Relaxed crystal structures

TlYCl2F2 (P4/mmm), relaxed in r2SCAN:
{"group": "P4/mmm", "cell": {"a": 4.296, "c": 8.687}, "sites": [["Tl", "1a", 0, 0, 0], ["Y", "1d", 0.5, 0.5, 0.5], ["Cl", "2h", 0.5, 0.5, 0.1935], ["F", "2e", 0, 0.5, 0.5]]}

CaEu2Cl2F4 (I4/mmm), relaxed in r2SCAN:
{"group": "I4/mmm", "cell": {"a": 3.985, "c": 19.658}, "sites": [["Ca", "2a", 0, 0, 0], ["Eu", "4e", 0, 0, 0.3572], ["Cl", "4e", 0, 0, 0.1975], ["F", "8g", 0, 0.5, 0.0674]]}

ScClF2 (P4/mmm), relaxed in r2SCAN:
{"group": "P4/mmm", "cell": {"a": 4.014, "c": 4.996}, "sites": [["Sc", "1a", 0, 0, 0], ["F", "2f", 0, 0.5, 0], ["Cl", "1b", 0, 0, 0.5]]}

HfOCl2F (P42/mmc), relaxed in r2SCAN:
{"group": "P4_2/mmc", "cell": {"a": 4.108, "c": 14.403}, "sites": [["Hf", "2c", 0, 0.5, 0], ["O", "2a", 0, 0, 0], ["F", "2b", 0.5, 0.5, 0], ["Cl", "4i", 0, 0.5, 0.1662]]}

HfOClF (P42/mmc), relaxed in r2SCAN:
{"group": "P4_2/mmc", "cell": {"a": 4.017, "c": 10.133}, "sites": [["Hf", "2a", 0, 0, 0], ["O", "2c", 0, 0.5, 0], ["F", "2d", 0, 0.5, 0.5], ["Cl", "2e", 0, 0, 0.25]]}

Gd6N3Cl4F5 (P-4m2), relaxed in r2SCAN:
{"group": "P-4m2", "cell": {"a": 3.925, "c": 19.454}, "sites": [["Gd", "2g", 0, 0.5, 0.0632], ["Gd", "2g", 0, 0.5, 0.7075], ["Gd", "2g", 0, 0.5, 0.4192], ["Cl", "2g", 0, 0.5, 0.8684], ["Cl", "2g", 0, 0.5, 0.224], ["N", "1b", 0.5, 0.5, 0], ["N", "2e", 0, 0, 0.3558], ["F", "1a", 0, 0, 0], ["F", "2f", 0.5, 0.5, 0.3556], ["F", "1c", 0.5, 0.5, 0.5], ["F", "1d", 0, 0, 0.5]]}

Sc5Cl4F11 (P4/mmm), relaxed in r2SCAN:
{"group": "P4/mmm", "cell": {"a": 4.017, "c": 24.013}, "sites": [["Sc", "1a", 0, 0, 0], ["Sc", "2g", 0, 0, 0.208], ["Sc", "2g", 0, 0, 0.4163], ["Cl", "2g", 0, 0, 0.104], ["Cl", "2g", 0, 0, 0.312], ["F", "1b", 0, 0, 0.5], ["F", "2f", 0, 0.5, 0], ["F", "4i", 0, 0.5, 0.208], ["F", "4i", 0, 0.5, 0.4178]]}
